Relaxed structures: GaAs0.5Sb0.5/GaAs0.8125Sb0.1875 on GaAs0.75Sb0.25(001)

Each layer is strained to the substrate's lattice, and an alloy is one quasirandom cell.

Bulk GaAs0.5Sb0.5, strained in its (001) plane (8 As, 16 Ga and 8 Sb atoms), relaxed in r2SCAN+rVV10:
32
Lattice="8.1544 0 0 0 8.1544 0 0 0 11.9476" pbc="T T T"
Ga 8.051 3.971 0.745
Ga 8.147 0.089 0.85
Ga 4.198 4.08 0.855
Ga 4.075 0.007 0.957
As 2.001 0.039 2.296
As 6.145 0.026 2.293
As 6.161 4.044 2.296
Sb 2.013 4.055 2.283
Ga 6.208 6.117 3.64
Ga 6.126 2.029 3.733
Ga 1.929 6.225 3.733
Ga 2.037 1.945 3.828
As 4.111 1.994 5.172
As 8.128 2.009 5.174
Sb 4.098 6.141 5.185
As 8.115 6.153 5.171
Ga 8.148 4.079 6.51
Ga 8.064 0.007 6.617
Ga 4.075 3.956 6.613
Ga 4.184 0.104 6.723
Sb 2.014 0.035 8.175
As 6.158 0.047 8.155
Sb 2.001 4.034 8.164
Sb 6.146 4.049 8.16
Ga 6.119 6.233 9.589
Ga 6.216 1.939 9.708
Ga 2.045 6.109 9.707
Ga 1.922 2.036 9.826
Sb 8.12 6.14 11.24
Sb 4.105 2.009 11.255
As 8.108 1.996 11.261
Sb 4.12 6.154 11.251

Bulk GaAs0.8125Sb0.1875, strained in its (001) plane (GaAs0.8125Sb0.1875), relaxed in r2SCAN+rVV10:
{"group": "Pmm2", "cell": {"a": 8.154, "b": 8.154, "c": 11.422}, "sites": [["As", "1a", 0, 0, 0.4376], ["As", "1a", 0, 0, 0.9372], ["As", "1b", 0, 0.5, 0.4375], ["As", "1b", 0, 0.5, 0.9369], ["As", "1c", 0.5, 0, 0.4378], ["As", "4i", 0.2438, 0.2481, 0.1898], ["As", "4i", 0.2442, 0.248, 0.6851], ["Ga", "2e", 0.237, 0, 0.8078], ["Ga", "2e", 0.2473, 0, 0.3149], ["Ga", "2f", 0.2371, 0.5, 0.3082], ["Ga", "2f", 0.239, 0.5, 0.806], ["Ga", "2g", 0, 0.2481, 0.0601], ["Ga", "2g", 0, 0.2495, 0.5583], ["Ga", "2h", 0.5, 0.2394, 0.5686], ["Ga", "2h", 0.5, 0.25, 0.0765], ["Sb", "1c", 0.5, 0, 0.9376], ["Sb", "1d", 0.5, 0.5, 0.4372], ["Sb", "1d", 0.5, 0.5, 0.9377]]}

A superlattice of the two layers (34 As, 48 Ga and 14 Sb atoms), relaxed in r2SCAN:
96
Lattice="8.1544 0 0 0 8.1544 0 0 0 35.055" pbc="T T T"
Ga 8.086 4.048 0.722
Ga 8.148 0.029 0.79
Ga 4.17 3.981 0.8
Ga 4.078 0.084 0.866
As 2.011 0.045 2.241
As 6.139 0.031 2.233
As 6.153 4.04 2.234
Sb 2.024 4.051 2.279
Ga 6.178 6.117 3.592
Ga 6.145 2.029 3.692
Ga 1.957 6.238 3.702
Ga 2.02 1.935 3.804
As 4.115 1.989 5.137
As 8.111 6.156 5.116
As 8.124 2.006 5.166
Sb 4.102 6.143 5.183
Ga 8.146 4.09 6.49
Ga 4.076 3.945 6.598
Ga 8.066 8.151 6.601
Ga 4.188 0.11 6.712
Sb 2.015 0.032 8.173
As 6.162 0.048 8.15
Sb 1.999 4.034 8.157
Sb 6.146 4.053 8.156
Ga 6.118 6.239 9.596
Ga 6.215 1.939 9.712
Ga 2.048 6.106 9.717
Ga 1.917 2.035 9.833
Sb 4.105 2.007 11.274
As 8.103 1.991 11.277
Sb 8.118 6.142 11.259
Sb 4.124 6.159 11.27
Ga 8.041 3.967 12.714
Ga 8.148 0.09 12.835
Ga 4.212 4.083 12.825
Ga 4.074 0.006 12.942
Sb 2.013 4.057 14.235
As 2.001 0.042 14.298
As 6.146 0.028 14.295
As 6.163 4.045 14.292
Ga 6.226 6.119 15.657
Ga 1.913 6.203 15.715
Ga 2.05 1.976 15.814
Ga 6.113 2.031 15.754
As 4.094 2.021 17.208
As 8.144 2.027 17.166
Sb 4.084 6.127 17.157
As 8.133 6.133 17.209
Ga 8.133 0.035 18.607
Ga 8.153 4.047 18.578
Ga 4.095 0.074 18.695
Ga 4.075 3.998 18.666
As 2.011 0.035 20.03
As 2.01 4.042 20.027
As 6.141 4.043 20.028
As 6.141 0.036 20.065
Ga 1.959 6.116 21.376
Ga 6.196 6.109 21.388
Ga 2.021 2.038 21.491
Ga 6.13 2.046 21.501
As 0.001 2.041 22.896
As 4.074 2.041 22.913
As 0.003 6.113 22.853
Sb 4.074 6.113 22.896
Ga 0.002 4.081 24.275
Ga 0 8.151 24.272
Ga 4.076 0.084 24.404
Ga 4.075 3.993 24.407
As 1.988 0.013 25.739
As 6.166 0.013 25.739
As 1.988 4.064 25.739
As 6.166 4.064 25.74
Ga 1.931 2.041 27.148
Ga 1.947 6.114 27.132
Ga 6.206 6.115 27.135
Ga 6.223 2.039 27.152
As 0.003 2.042 28.639
Sb 4.074 2.04 28.649
As 0.002 6.113 28.637
Sb 4.074 6.112 28.646
Ga 0.009 0.015 30.047
Ga 8.153 4.062 30.061
Ga 4.077 4.08 30.249
Ga 4.069 8.15 30.238
As 6.17 0.011 31.518
As 1.986 0.009 31.557
As 1.985 4.065 31.558
As 6.167 4.066 31.557
Ga 1.92 6.113 32.936
Ga 6.231 6.137 32.907
Ga 2.019 2.038 32.993
Ga 6.134 2.016 32.965
As 4.093 2.018 34.387
As 8.139 2.022 34.391
Sb 4.09 6.126 34.388
As 8.137 6.13 34.434
